Relaxed structures: amorphous SiO2/HfO2 with an oxide layer of 75% Pm and 25% Sr

Each slab has the added oxide between SiO2 below and HfO2 above. Learned potentials melted, quenched and relaxed it. DFT then relaxed only its middle, for up to 12 steps.

A slab (Hf24O107Pm6Si24Sr2), relaxed in r2SCAN:
163
Lattice="10.5 0 0 0 10.5 0 0 0 29" pbc="T T F"
O 7.79 6.24 5.094
O 4.939 6.402 5.146
O 10.41 6.859 5.084
O 6.233 4.165 5.319
O 9.533 4.225 5.424
O 2.525 7.428 5.469
O 0.733 9.463 5.455
O 2.498 0.951 5.634
Si 6.339 5.727 5.649
O 10.414 1.648 5.741
O 7.831 2.153 5.716
Si 9.263 5.832 5.677
Si 0.988 7.881 5.805
O 5.089 1.95 5.878
Si 1.001 0.464 6.082
Si 6.422 2.822 6.187
Si 9.294 2.764 6.15
Si 3.802 6.824 6.261
Si 3.625 1.691 6.546
O 2.949 3.075 7.032
O 4.55 7.909 7.226
O 3.467 5.588 7.294
O 6.349 5.993 7.256
O 9.305 6.053 7.301
O 0.857 7.606 7.407
O 1.061 4.887 7.644
O 0.977 0.293 7.688
O 7.126 8.416 7.731
O 3.947 0.714 7.779
O 9.174 3.035 7.774
O 6.599 3.22 7.774
Si 2.572 4.368 7.907
Si 0.24 6.236 8.037
Si 5.906 7.375 7.961
O 9.079 9.995 8.419
O 6.504 0.295 8.524
Si 7.565 9.588 8.75
Si 7.905 3.385 8.751
Si 0.062 10.347 8.949
Si 4.951 0.37 8.977
O 2.792 4 9.472
O 5.433 7.118 9.486
O 8.078 4.808 9.576
O 0.337 6.53 9.605
O 4.442 9.52 9.696
O 0.761 9.14 9.754
O 7.774 2.295 9.937
O 2.808 7.502 10.033
O 0.005 1.018 10.057
O 4.816 1.539 10.066
Si 1.232 7.708 10.278
Si 4.33 8.023 10.272
O 7.499 9.197 10.306
Si 2.495 3.797 11.078
Si 8.069 5.299 11.143
O 1.056 3.012 11.272
Si 0.171 1.679 11.503
Si 7.666 2.437 11.528
Si 4.727 1.655 11.665
O 9.546 5.689 11.714
O 7.044 6.376 11.707
O 3.691 2.916 11.835
O 2.416 5.193 11.806
O 0.932 7.617 11.88
O 4.644 7.932 11.856
O 7.586 3.978 11.997
O 9.098 1.882 12.108
O 6.327 1.786 12.156
Pm 6.987 8.483 12.326
O 4.202 0.409 12.505
Si 10.178 6.868 12.639
O 0.757 0.858 12.755
Pm 3.322 6.591 13.19
O 9.097 7.892 13.187
Pm 2.518 0.024 13.846
O 0.482 6.139 13.914
O 4.486 4.955 14.193
Sr 6.896 5.36 14.155
O 2.472 8.384 14.432
O 9.117 4.133 14.525
Sr 9.672 1.702 14.583
O 6.491 7.964 14.622
O 1.201 3.754 14.948
Si 0.005 4.831 14.859
O 7.127 0.985 15.592
O 3.241 1.226 15.633
Pm 3.392 3.765 15.579
O 0.18 10.257 15.8
Pm 1.095 7.818 15.959
O 10.308 5.734 16.261
Pm 6.77 9.278 16.257
O 6.716 4.311 16.435
O 2.783 6.043 16.409
Hf 7.03 2.366 16.943
O 4.931 2.281 17.366
Hf 3.438 0.74 17.516
O 8.951 1.59 17.53
O 8.782 9.193 17.592
O 4.856 9.734 17.635
Hf 10.399 0.161 17.683
O 1.787 9.349 17.705
O 1.526 1.447 17.796
O 8.58 4.025 18.019
O 1.545 4.123 17.988
O 4.868 4.844 18.138
Hf 10.254 5.234 18.195
Hf 6.909 5.426 18.153
Hf 2.99 5.631 18.303
O 6.433 7.459 18.28
O 1.089 6.73 18.63
O 8.732 6.463 18.831
O 6.826 2.074 19.049
O 3.556 7.277 19.27
Hf 8.453 8.367 19.34
Hf 5.061 8.661 19.329
O 3.461 1.797 19.378
Hf 5 3.136 19.361
Hf 8.777 2.627 19.497
Hf 1.595 2.691 19.456
Hf 1.771 8.443 19.464
O 10.389 1.511 19.717
O 10.323 9.245 19.758
O 10.331 4.116 19.943
O 6.706 4.502 19.916
O 6.851 9.474 19.945
O 3.215 4.263 19.967
O 3.342 9.676 19.956
O 1.573 3.083 21.569
O 5.071 3.082 21.569
O 8.572 3.082 21.57
O 1.57 8.333 21.57
O 5.073 8.333 21.572
O 8.572 8.333 21.572
O 1.573 0.358 21.765
O 5.075 0.357 21.764
O 8.572 0.357 21.769
O 1.576 5.608 21.762
O 5.072 5.607 21.765
O 8.573 5.606 21.768
Hf 3.323 4.493 22.053
Hf 6.821 4.494 22.053
Hf 10.324 4.494 22.053
Hf 3.323 9.745 22.054
Hf 6.822 9.743 22.058
Hf 10.323 9.743 22.056
Hf 1.574 1.83 23.152
Hf 5.074 1.828 23.152
Hf 8.573 1.829 23.154
Hf 1.575 7.078 23.152
Hf 5.072 7.078 23.154
Hf 8.574 7.078 23.154
O 3.323 3.122 23.525
O 6.819 3.121 23.524
O 10.324 3.12 23.523
O 3.319 8.372 23.524
O 6.822 8.371 23.529
O 10.323 8.368 23.527
O 3.324 0.682 23.578
O 6.822 0.681 23.583
O 10.324 0.681 23.579
O 3.324 5.931 23.581
O 6.821 5.932 23.578
O 10.326 5.929 23.578

A slab (Hf24O107Pm6Si24Sr2), relaxed in r2SCAN:
163
Lattice="10.5 0 0 0 10.5 0 0 0 29" pbc="T T F"
O 7.074 5.351 5.108
O 8.519 3.264 5.179
O 4.987 6.878 5.268
O 9.658 9.838 5.3
O 0.181 1.954 5.448
O 5.812 2.971 5.546
O 0.359 4.674 5.46
O 2.232 6.563 5.538
O 10.15 7.222 5.471
O 7.643 7.976 5.549
O 3.707 4.437 5.583
Si 7.146 3.866 5.777
Si 6.57 6.749 5.759
Si 9.993 3.36 5.871
Si 3.713 6.039 5.931
Si 0.732 6.16 6.04
Si 9.18 8.419 5.976
Si 0.029 0.477 6.099
O 3.584 1.677 6.191
Si 4.358 3.107 6.28
O 1.559 10.446 6.308
Si 2.772 0.63 7.15
O 6.54 6.491 7.347
O 7.267 3.893 7.401
O 9.779 0.637 7.544
O 9.819 3.483 7.482
O 3.912 6.239 7.535
O 9.44 8.628 7.595
O 0.684 6.24 7.67
O 3.672 9.899 7.751
O 4.418 3.445 7.851
O 2.139 1.494 8.378
Si 8.556 4.02 8.356
Si 5.299 6.483 8.359
Si 9.726 9.904 8.62
O 8.817 5.601 8.679
O 2.372 7.75 8.897
O 5.129 7.99 8.912
Si 3.655 8.751 8.921
Si 1.577 6.313 9.036
Si 4.027 4.191 9.258
O 2.559 5.024 9.27
O 0.645 10.033 9.421
O 5.27 5.329 9.462
Si 1.342 1.015 9.723
O 8.324 3.13 9.688
O 8.568 9.931 9.736
O 0.214 2.126 9.834
Sr 8.225 7.279 9.97
O 0.551 6.287 10.341
O 3.69 9.399 10.395
O 3.935 3.397 10.612
Si 9.506 2.716 10.695
O 2.086 0.972 11.151
Si 8.344 0.007 11.305
O 6.717 0.057 11.341
O 3.384 6.934 11.442
O 10.134 3.956 11.506
O 8.915 1.501 11.586
Si 0.015 5.532 11.732
Si 3.647 8.443 11.735
O 9.066 6.273 12.044
Pm 3.221 4.847 12.213
O 8.916 9.45 12.318
O 4.444 0.754 12.434
Si 2.818 0.465 12.499
O 5.135 8.685 12.473
Si 5.708 10.245 12.545
O 2.63 9.328 12.683
O 1.127 5.601 12.884
O 6.534 5.75 12.932
Si 8.096 6.043 13.412
O 4.931 3.734 13.587
O 2.446 1.244 13.831
O 4.125 6.116 14.037
O 6.289 10.366 14.037
O 8.71 4.72 14.073
Si 5.482 5.158 14.102
O 8.021 7.439 14.186
Pm 8.737 9.646 14.612
O 9.699 1.374 14.657
Pm 4.939 1.939 14.942
Pm 5.634 7.916 14.912
Hf 8.908 3.062 15.179
Sr 1.851 6.784 15.333
O 6.961 2.732 15.44
O 6.178 5.53 15.496
Pm 1.292 1.715 15.676
O 3.138 3.137 15.795
O 0.171 3.779 15.88
O 0.03 9.037 15.866
O 3.682 8.381 16.166
O 7.114 8.976 16.185
O 4.989 2.347 17.392
O 8.888 2.747 17.375
Pm 6.779 3.974 17.384
O 1.751 0.14 17.564
O 1.764 5.3 17.628
O 8.728 0.139 17.685
Hf 3.364 3.675 17.703
O 4.803 5.124 17.746
O 8.765 5.343 17.664
O 1.519 2.693 17.815
Hf 10.447 9.415 17.787
Hf 10.414 4.046 17.927
Hf 3.308 9.204 17.935
O 5.181 10.124 17.934
Hf 7.158 9.285 18.086
O 1.405 8.08 18.215
O 9.025 8.216 18.599
O 6.617 7.467 18.738
O 3.663 7.636 19.138
Hf 5.177 1.287 19.198
Hf 8.663 1.508 19.226
O 6.882 2.441 19.227
Hf 5.113 6.252 19.328
Hf 1.836 6.441 19.282
Hf 8.482 6.427 19.258
Hf 1.656 1.369 19.35
O 3.463 2.458 19.404
O 10.306 2.679 19.55
O 10.497 0.037 19.685
O 10.444 5.531 19.654
O 3.289 10.451 19.738
O 3.335 5.164 19.825
O 6.886 5.19 19.771
O 6.986 10.483 19.779
O 1.647 1.166 21.415
O 5.153 1.163 21.415
O 8.65 1.166 21.418
O 1.647 6.417 21.417
O 5.152 6.413 21.412
O 8.653 6.414 21.412
O 1.651 3.887 21.612
O 5.151 3.886 21.605
O 8.652 3.886 21.614
O 1.65 9.139 21.614
O 5.152 9.135 21.608
O 8.65 9.137 21.609
Hf 3.401 5.001 21.896
Hf 6.901 5 21.895
Hf 10.401 5.002 21.901
Hf 3.401 10.251 21.898
Hf 6.901 10.253 21.899
Hf 10.399 10.253 21.901
Hf 1.651 2.415 23.001
Hf 5.151 2.415 22.998
Hf 8.65 2.415 23.005
Hf 1.649 7.665 23.002
Hf 5.151 7.663 22.998
Hf 8.65 7.664 22.998
O 3.4 1.118 23.37
O 6.901 1.12 23.375
O 10.4 1.12 23.376
O 3.402 3.56 23.423
O 6.897 3.563 23.425
O 10.401 3.563 23.428
O 3.402 6.368 23.371
O 6.902 6.369 23.368
O 10.398 6.37 23.375
O 3.401 8.81 23.425
O 6.899 8.811 23.425
O 10.398 8.813 23.426

A slab (Hf24O107Pm6Si24Sr2), relaxed in r2SCAN:
163
Lattice="10.5 0 0 0 10.5 0 0 0 29" pbc="T T F"
O 1.726 0.815 5.115
O 8.563 4.352 5.169
O 8.873 7.211 5.249
O 9.904 9.843 5.237
O 4.494 1.259 5.314
O 7.326 1.817 5.439
O 9.898 2.016 5.474
O 2.766 3.223 5.497
O 5.592 3.574 5.721
Si 0.227 0.651 5.778
Si 2.967 1.622 5.808
Si 8.208 5.837 5.825
O 6.58 5.995 5.778
Si 8.563 2.838 5.855
Si 5.797 2.002 5.982
O 1.761 5.754 6.001
Si 9.53 8.482 6.064
Si 2.728 4.519 6.45
Si 5.654 4.928 6.586
O 0.451 7.987 6.618
O 4.114 5.325 6.712
Si 1.43 6.865 7.152
O 8.553 8.902 7.277
O 0.432 0.506 7.393
O 2.876 1.287 7.402
O 8.64 5.703 7.396
O 8.455 3.114 7.468
O 5.712 1.647 7.553
O 2.737 7.598 7.783
O 2.188 3.916 7.866
O 6.353 4.644 8.032
Si 7.969 4.474 8.243
Si 1.719 0.686 8.377
O 0.811 6.047 8.404
Si 7.05 1.088 8.646
O 6.681 10.021 8.695
O 8.635 0.517 8.788
Si 8.082 9.222 8.775
Si 1.823 4.915 9.082
O 0.972 1.767 9.351
Si 2.949 7.383 9.397
O 2.51 10.267 9.452
O 3.107 5.763 9.612
O 6.825 2.174 9.849
O 8.321 4.394 9.814
O 8.417 8.152 9.859
O 4.259 8.01 10.082
O 1.637 7.827 10.279
O 1.433 4.086 10.4
Si 1.247 2.509 10.723
Si 7.288 3.417 10.792
Si 2.724 0.203 11.025
O 2.672 1.823 11.246
O 6.173 4.404 11.273
Pm 8.79 6.625 11.461
Si 4.337 8.516 11.623
O 4.132 10.139 11.583
Si 1.442 8.31 11.833
O 0.185 2.336 11.879
O 1.536 9.963 11.867
O 8.158 2.899 12.074
O 9.901 4.892 12.222
O 5.74 8.125 12.247
Sr 4.129 4.119 12.278
O 0.115 7.729 12.474
O 2.986 7.93 12.477
Si 9.645 3.369 12.602
O 7.653 6.846 13.434
O 4.92 6.003 13.534
Si 6.053 7.151 13.566
O 2.519 3.445 14.124
O 9.704 3.143 14.189
O 7.239 0.576 14.534
O 5.219 3.27 14.629
O 9.984 9.971 14.592
O 5.645 7.991 14.874
O 1.053 6.37 15.007
Pm 9.519 7.348 15.008
Pm 3.347 6.925 15.095
Si 8.637 0.062 15.242
Pm 7.531 3.206 15.177
Si 3.721 3.342 15.241
Sr 1.637 0.265 15.335
Pm 0.722 4.269 15.619
O 8.792 5.225 15.85
O 3.292 9.036 15.933
Pm 5.755 9.956 15.863
O 3.372 1.946 16.046
O 3.395 4.802 16.033
O 8.136 9.147 16.032
O 8.877 1.474 16.09
O 9.789 7.186 17.522
O 7.263 3.455 17.582
O 4.505 7.001 17.64
O 9.812 3.518 17.704
O 1.959 0.091 17.79
O 4.51 0.059 17.78
O 7.126 0.082 17.818
O 1.93 3.573 17.77
O 2.051 6.999 17.757
O 7.291 7.047 17.842
O 4.52 3.509 17.923
Hf 8.584 5.347 17.916
O 9.72 10.484 17.924
Hf 3.283 8.771 18.027
Hf 8.662 1.771 18.139
Hf 3.39 5.253 18.149
Hf 8.545 8.794 18.148
Hf 3.362 1.806 18.158
Hf 5.997 3.525 19.312
Hf 0.659 3.567 19.329
Hf 5.909 7.026 19.293
Hf 0.688 7.06 19.262
Hf 0.665 0.018 19.355
Hf 5.877 0.039 19.389
O 10.052 5.368 19.372
O 4.784 8.754 19.47
O 4.815 1.768 19.631
O 10.079 1.813 19.594
O 4.832 5.311 19.588
O 10.038 8.711 19.595
O 7.357 5.194 19.68
O 2.067 8.8 19.724
O 2.08 1.817 19.771
O 7.349 1.83 19.761
O 2.079 5.275 19.77
O 7.307 8.815 19.787
O 0.942 0.037 21.439
O 6.191 0.038 21.445
O 0.945 3.537 21.438
O 6.194 3.537 21.444
O 0.943 7.038 21.439
O 6.192 7.039 21.444
O 3.47 0.038 21.639
O 8.719 0.039 21.642
O 3.473 3.538 21.638
O 8.722 3.539 21.641
O 3.471 7.037 21.638
O 8.72 7.041 21.642
Hf 2.359 1.788 21.922
Hf 7.609 1.789 21.93
Hf 2.36 5.286 21.923
Hf 7.61 5.289 21.928
Hf 2.358 8.787 21.923
Hf 7.606 8.789 21.931
Hf 4.942 0.037 23.029
Hf 10.195 0.038 23.026
Hf 4.945 3.537 23.028
Hf 10.197 3.538 23.026
Hf 4.943 7.037 23.029
Hf 10.196 7.038 23.026
O 0.991 1.789 23.394
O 6.239 1.787 23.401
O 0.991 5.286 23.394
O 6.24 5.287 23.398
O 0.991 8.788 23.397
O 6.238 8.788 23.404
O 3.798 1.789 23.451
O 9.05 1.789 23.454
O 3.799 5.288 23.452
O 9.052 5.29 23.454
O 3.798 8.788 23.45
O 9.051 8.79 23.455

A slab (Hf24O107Pm6Si24Sr2), relaxed in r2SCAN:
163
Lattice="10.5 0 0 0 10.5 0 0 0 29" pbc="T T F"
O 9.453 1.031 5.188
O 2.692 1.472 5.2
O 0.976 9.902 5.179
O 3.265 4.152 5.422
O 4.354 6.725 5.446
O 9.105 8.671 5.386
O 3.424 9.337 5.373
O 8.498 3.562 5.569
Si 9.963 10.041 5.699
O 0.69 3.065 5.818
Si 2.359 10.477 5.795
O 5.934 4.643 5.857
O 8.193 6.123 5.913
Si 9.647 2.476 5.982
Si 2.338 2.895 5.95
Si 4.397 5.188 6.061
Si 4.208 8.184 6.193
Si 7.524 4.675 6.297
Si 8.807 7.499 6.519
O 5.645 8.907 6.471
O 9.979 10.101 7.321
O 2.252 0.192 7.427
O 10.143 7.243 7.383
O 9.347 2.107 7.546
O 2.799 2.696 7.507
O 3.351 7.867 7.546
O 3.961 5.355 7.629
O 7.769 8.031 7.626
O 7.481 0.161 7.673
Si 6.704 9.219 7.656
O 7.533 4.379 7.884
Si 9.003 0.622 8.103
Si 2.952 1.328 8.371
Si 3.072 6.487 8.381
O 1.5 6.109 8.514
O 4.458 0.77 8.635
Si 0.027 6.654 8.809
O 5.942 9.181 9.088
Si 7.92 5.017 9.299
O 9.498 5.486 9.32
O 7.027 6.359 9.604
O 9.125 0.627 9.719
O 2.188 1.528 9.752
Si 4.984 10.276 9.849
O 3.703 6.635 9.87
O 0.071 7.873 9.854
O 7.547 3.972 10.469
O 3.803 9.248 10.464
Si 7.17 7.134 11.014
Si 4.092 7.742 10.954
O 8.239 8.323 11.025
O 5.605 0.515 11.098
Si 1.812 2.326 11.104
O 2.05 3.901 11.16
Si 9.859 8.318 11.237
Si 9.665 0.782 11.25
O 0.232 1.987 11.356
O 5.69 7.655 11.493
O 10.342 9.828 11.616
Si 7.01 4.431 11.97
O 7.654 5.985 12.082
O 5.457 4.408 12.244
O 2.688 1.573 12.295
O 8.567 1.107 12.393
O 3.46 7.32 12.384
O 10.335 7.33 12.39
O 8.067 3.638 12.944
Pm 3.2 4.785 12.876
Pm 10.165 5.112 13.21
Pm 5.271 0.475 13.3
Si 8.177 2.122 13.632
Si 2.097 1.767 13.85
Hf 5.102 7.684 13.786
O 1.495 3.269 13.881
O 1.557 6.062 13.931
Pm 1.282 8.427 13.968
O 6.523 8.971 14.026
O 6.75 1.745 14.203
O 1.334 0.446 14.303
O 3.886 9.362 14.377
O 3.617 1.872 14.612
O 6.267 6.273 14.618
O 9.253 2.294 14.824
O 9.118 5.581 15.034
O 9.865 8.714 14.98
O 3.989 4.443 15.192
O 3.904 7.031 15.311
Pm 8.037 7.662 15.566
Si 3.818 2.95 15.854
Sr 10.301 0.257 16.146
Sr 2 5.664 16.218
Hf 5.272 5.796 16.299
Hf 3.815 8.974 16.406
Pm 8.892 3.847 16.497
O 5.212 2.74 16.618
O 2.014 8.19 16.654
O 2.484 2.922 16.764
O 5.58 7.752 16.898
O 7.114 5.334 17.212
O 5.246 10.4 17.236
O 0.078 5.075 17.344
O 2.427 0.129 17.363
O 7.714 8.853 17.84
O 7.633 2.029 17.961
O 10.472 2.02 18.021
O 4.002 5.325 18
O 10.45 9.046 18.045
Hf 5.673 1.579 18.203
Hf 1.979 1.757 18.447
O 3.828 8.584 18.587
Hf 5.8 8.868 18.701
Hf 1.841 8.956 18.727
O 3.913 2.416 19.002
Hf 0.148 5.392 19.2
Hf 7.399 5.424 19.197
O 9.002 4.07 19.327
O 9.044 6.68 19.303
Hf 9.018 8.771 19.28
Hf 8.987 1.929 19.381
O 1.633 3.849 19.603
Hf 3.838 4.331 19.601
O 1.224 7.096 19.637
O 6.173 0.146 19.666
O 1.477 0.202 19.72
O 5.999 3.91 19.669
O 6.354 7.104 19.69
O 9.183 0.12 19.917
O 2.571 1.907 21.324
O 7.822 1.907 21.325
O 2.571 5.401 21.322
O 7.82 5.403 21.326
O 2.569 8.906 21.319
O 7.818 8.905 21.324
O 0.043 1.91 21.52
O 5.293 1.902 21.513
O 0.041 5.405 21.518
O 5.292 5.399 21.518
O 0.041 8.906 21.52
O 5.291 8.901 21.516
Hf 1.157 0.157 21.806
Hf 6.408 0.152 21.806
Hf 1.16 3.658 21.808
Hf 6.41 3.651 21.806
Hf 1.155 7.155 21.803
Hf 6.406 7.151 21.807
Hf 3.825 1.901 22.907
Hf 9.073 1.906 22.911
Hf 3.822 5.399 22.907
Hf 9.073 5.404 22.91
Hf 3.819 8.9 22.904
Hf 9.07 8.904 22.91
O 2.527 0.152 23.279
O 4.969 0.151 23.329
O 7.776 0.155 23.282
O 10.218 0.156 23.331
O 4.972 3.648 23.332
O 2.53 3.655 23.283
O 7.779 3.655 23.283
O 10.222 3.657 23.336
O 4.966 7.149 23.331
O 2.526 7.156 23.275
O 7.775 7.158 23.282
O 10.218 7.154 23.332

A slab (Hf24O107Pm6Si24Sr2), relaxed in r2SCAN:
163
Lattice="10.5 0 0 0 10.5 0 0 0 29" pbc="T T F"
O 9.097 1.572 5.131
O 8.231 4.339 5.219
O 7.171 6.848 5.221
O 8.261 9.441 5.276
O 0.413 10.182 5.52
Si 9.341 0.075 5.782
Si 8.939 3.014 5.922
O 5.529 4.785 5.891
Si 7.1 5.345 5.901
Si 7.196 8.347 5.908
O 5.653 8.899 5.926
O 3.192 10.084 5.872
O 5.599 0.946 6.105
O 2.897 3.779 6.344
O 10.487 3.394 6.433
Si 4.717 10.113 6.492
Si 1.708 10.411 6.503
O 1.726 1.472 6.942
O 7.702 2.66 6.946
Si 4.393 4.19 6.949
Si 1.526 3.075 7.007
Si 6.295 1.896 7.243
O 9.164 0.213 7.399
O 7.702 8.119 7.438
O 7.541 5.536 7.461
O 5.116 2.912 7.645
O 1.435 9.415 7.76
O 4.487 10.1 8.101
O 4.138 5.215 8.182
O 6.744 0.899 8.435
Si 7.386 6.855 8.404
O 1.603 3.578 8.54
Si 8.28 0.438 8.72
O 5.848 6.997 8.903
Si 1.372 9.394 9.367
O 9.029 1.6 9.537
Si 4.933 5.747 9.541
O 8.401 6.717 9.64
O 8.048 9.669 9.722
Si 4.236 10.199 9.662
O 0.625 8.043 9.803
O 0.671 0.239 9.951
O 2.886 9.328 9.975
Si 1.481 3.95 10.102
O 5.959 4.561 10.19
O 3.885 1.15 10.276
O 1.075 5.478 10.421
O 5.422 9.497 10.519
Si 10.293 1.469 10.552
O 0.323 2.976 10.662
O 4.016 6.287 10.693
O 2.845 3.513 10.882
Si 6.991 9.493 10.949
Si 0.799 6.972 11.017
Si 8.309 6.8 11.252
Si 3.191 2.036 11.507
Si 6.643 4.265 11.651
O 7.399 8.095 11.681
O 9.827 6.975 11.804
O 7.422 2.834 11.852
O 7.707 5.465 11.896
O 7.124 0.216 11.981
O 9.613 1.126 11.997
O 1.815 7.482 12.12
O 1.956 1.303 12.199
Si 8.05 1.455 12.473
Sr 3.199 9.635 12.52
O 4.411 2.089 12.596
O 5.532 4.396 12.854
Pm 3.626 6.181 12.953
Si 4.651 3.25 13.735
O 4.543 8.072 13.723
O 8.286 1.318 14.041
O 3.269 4.036 13.999
Sr 10.495 7.795 14.339
Pm 0.37 0.975 14.424
O 1.779 9.739 14.356
O 2.146 6.593 14.708
O 5.376 2.709 15.032
O 8.137 6.744 14.981
O 8.422 4.058 15.14
Pm 6.283 8.038 15.247
Pm 3.059 8.41 15.702
Pm 7.399 2.252 15.84
Pm 1.919 4.639 15.796
Si 8.756 5.475 15.772
O 9.965 9.884 15.75
O 0.538 2.756 15.883
O 10.347 5.924 15.927
O 4.803 6.578 16.015
O 5.019 9.756 16.058
O 8.5 5.337 17.413
O 8.962 1.242 17.485
O 3.463 4.385 17.578
O 1.115 8.114 17.618
O 6.337 8.075 17.749
O 9.037 8.104 17.741
Hf 10.148 9.851 17.742
O 1.045 0.952 17.8
O 3.775 1.182 17.831
O 6.303 1.332 17.769
Hf 10.439 2.653 17.871
O 0.788 4.618 17.939
O 6.057 4.555 17.853
O 3.789 8.222 17.883
Hf 4.969 6.395 17.996
Hf 10.205 6.486 18.101
Hf 4.982 9.969 18.057
Hf 4.834 2.896 18.258
O 8.752 3.082 19.119
Hf 7.676 1.23 19.271
Hf 2.3 4.61 19.339
Hf 7.553 4.745 19.268
Hf 2.34 8.173 19.333
Hf 7.664 8.171 19.291
O 8.761 9.996 19.325
Hf 2.372 1.043 19.353
O 3.467 6.287 19.391
O 8.804 6.389 19.624
O 3.533 9.895 19.61
O 0.974 2.775 19.694
O 3.496 2.918 19.713
O 6.242 6.422 19.728
O 0.984 9.802 19.729
O 6.289 9.936 19.698
O 6.246 2.895 19.804
O 0.988 6.45 19.751
O 2.135 1.14 21.42
O 7.387 1.148 21.427
O 2.137 4.644 21.421
O 7.387 4.638 21.426
O 2.137 8.142 21.425
O 7.386 8.142 21.425
O 4.859 1.143 21.616
O 10.108 1.142 21.615
O 4.859 4.641 21.619
O 10.11 4.644 21.617
O 4.86 8.142 21.62
O 10.108 8.143 21.619
Hf 0.724 2.893 21.902
Hf 5.977 2.892 21.912
Hf 0.725 6.393 21.907
Hf 5.974 6.391 21.909
Hf 0.724 9.893 21.905
Hf 5.974 9.894 21.907
Hf 3.388 1.141 23.005
Hf 8.64 1.142 23.01
Hf 3.387 4.64 23.008
Hf 8.64 4.641 23.01
Hf 3.389 8.141 23.009
Hf 8.639 8.142 23.009
O 2.094 2.893 23.375
O 4.535 2.89 23.434
O 7.345 2.895 23.389
O 9.788 2.891 23.43
O 2.094 6.393 23.382
O 4.535 6.391 23.433
O 7.345 6.394 23.382
O 9.786 6.392 23.433
O 2.094 9.896 23.38
O 4.535 9.892 23.431
O 7.344 9.896 23.38
O 9.786 9.892 23.433

A slab (Hf24O107Pm6Si24Sr2), relaxed in r2SCAN:
163
Lattice="10.5 0 0 0 10.5 0 0 0 30" pbc="T T F"
O 8.244 7.063 5.443
O 8.393 4.509 5.453
O 7.973 9.884 5.528
O 0.347 5.81 5.665
O 7.394 2.097 5.795
O 5.726 4.216 5.928
O 3.001 4.612 5.957
Si 9.213 5.822 5.98
O 9.852 1.128 6.131
Si 7.237 3.66 6.232
Si 8.248 0.815 6.304
Si 8.273 8.459 6.285
O 0.649 3.451 6.375
Si 1.443 4.853 6.468
O 4.195 2.248 6.564
Si 4.308 3.884 6.652
O 9.821 8.393 6.721
Si 0.405 1.994 7.012
O 1.873 1.411 7.262
O 1.326 9.439 7.531
O 9.158 5.789 7.606
Si 3.43 1.327 7.652
O 7.431 8.527 7.7
O 7.485 3.846 7.845
O 3.8 10.243 7.757
O 7.784 0.582 7.858
O 1.698 5.361 7.998
Si 0.031 8.687 8.124
O 4.382 4.26 8.255
O 3.086 7.684 8.319
O 10.147 2.132 8.407
Si 2.68 9.255 8.379
Si 8.338 4.94 8.703
Si 7.905 9.722 8.739
Si 1.965 6.646 8.938
O 0.535 7.417 8.995
O 3.798 1.893 9.124
O 9.495 9.501 9.068
Si 4.267 3.343 9.598
O 2.334 9.664 9.902
Si 9.711 2.325 9.98
O 7.825 5.533 10.013
O 8.09 2.28 10.101
O 7.066 9.666 10.062
O 5.694 3.423 10.365
O 2.418 6.303 10.431
O 3.075 3.823 10.535
O 10.158 3.828 10.495
O 10.287 1.145 10.918
O 4.666 9.476 10.986
Si 6.854 2.542 11.139
Si 3.133 10 11.289
Si 6.104 10.057 11.289
O 6.172 1.136 11.52
Si 2.84 5.135 11.472
O 3.123 1.033 11.654
O 9.443 9.261 12.039
Si 10.37 4.397 12.108
Pm 6.449 5.541 12.061
Si 10.024 0.302 12.288
O 1.515 4.66 12.306
O 4.159 5.38 12.318
O 7.285 3.443 12.38
O 2.576 9.022 12.453
O 9.575 5.701 12.559
O 6.714 9.276 12.608
O 10.183 3.107 13.056
Si 8.246 9.512 13.139
O 8.582 0.654 13.158
Pm 2.001 2.142 13.186
O 0.702 0.368 13.299
O 6.29 5.935 14.12
Si 2.639 9.219 14.076
O 3.127 0.225 14.493
Pm 9.966 6.941 14.529
O 8.429 8.666 14.457
Pm 8.417 2.792 14.606
O 3.776 8.217 14.701
O 1.371 8.435 14.794
O 5.968 2.301 14.852
O 2.996 2.802 15.027
Sr 6.096 8.189 15.245
Pm 4.78 4.635 15.279
O 8.804 4.979 15.399
O 2.653 5.392 15.4
Hf 4.466 1.415 15.693
O 10.058 2.328 16.045
Hf 2.664 7.194 16.115
O 0.608 6.506 16.432
Pm 1.347 3.657 16.635
O 4.644 6.68 16.67
O 5.164 10.332 16.735
Si 8.135 5.364 16.828
O 7.455 6.821 16.776
O 4.45 2.916 17.075
O 6.867 4.39 17.287
Sr 10.14 0.608 17.913
O 9.353 5.217 17.953
O 1.665 1.906 18.13
O 2.17 8.026 18.055
Hf 5.87 6.855 18.314
Hf 0.468 6.736 18.427
O 9.928 8.451 18.384
O 1.792 5.103 18.534
O 7.019 8.729 18.537
O 6.499 1.503 18.602
Hf 5.519 3.468 18.645
Hf 5.579 10.14 18.769
O 4.694 5.338 19.135
O 4.646 8.203 19.247
O 3.685 0.107 19.346
O 9.078 2.742 19.372
O 7.376 6.23 19.446
O 3.896 3.067 19.819
Hf 8.563 8.261 19.837
Hf 2.829 8.767 19.803
Hf 2.412 1.635 19.869
Hf 8.594 4.683 19.869
O 8.959 10.428 20.135
Hf 7.701 1.519 20.218
Hf 2.837 4.84 20.195
O 9.888 6.464 20.212
O 6.789 3.499 20.291
O 1.329 10.389 20.352
O 2.041 7.054 20.602
O 1.513 3.285 20.727
O 6.176 10.382 20.713
O 7.404 7.735 21.476
O 9.791 8.639 21.656
O 9.214 4.506 21.798
O 4.102 5.083 21.947
Hf 0.027 0.113 22.021
O 4.12 1.703 22.106
O 6.733 1.701 22.056
O 9.44 1.805 22.084
O 6.63 5.148 22.065
O 4.17 8.553 22.071
O 1.348 5.175 22.289
Hf 0.678 7.172 22.272
Hf 5.61 3.429 22.442
Hf 0.278 3.374 22.549
Hf 5.716 6.963 22.472
O 1.42 1.517 22.614
Hf 5.516 0.142 22.785
O 1.442 9.12 22.819
Hf 8.291 8.384 23.144
O 6.315 8.911 23.274
Hf 8.202 5.076 23.468
O 9.594 6.809 23.48
Hf 8.07 1.763 23.62
Hf 2.896 5.178 23.592
O 9.03 10.284 23.583
Hf 3.136 8.525 23.729
Hf 2.995 1.899 23.753
O 4.243 3.499 23.983
O 6.963 3.515 23.95
O 4.321 6.791 23.991
O 7.165 6.75 23.97
O 1.866 6.934 24.033
O 9.439 3.433 24.102
O 1.765 3.508 24.154
O 3.697 10.48 24.177
O 6.454 0.82 24.36
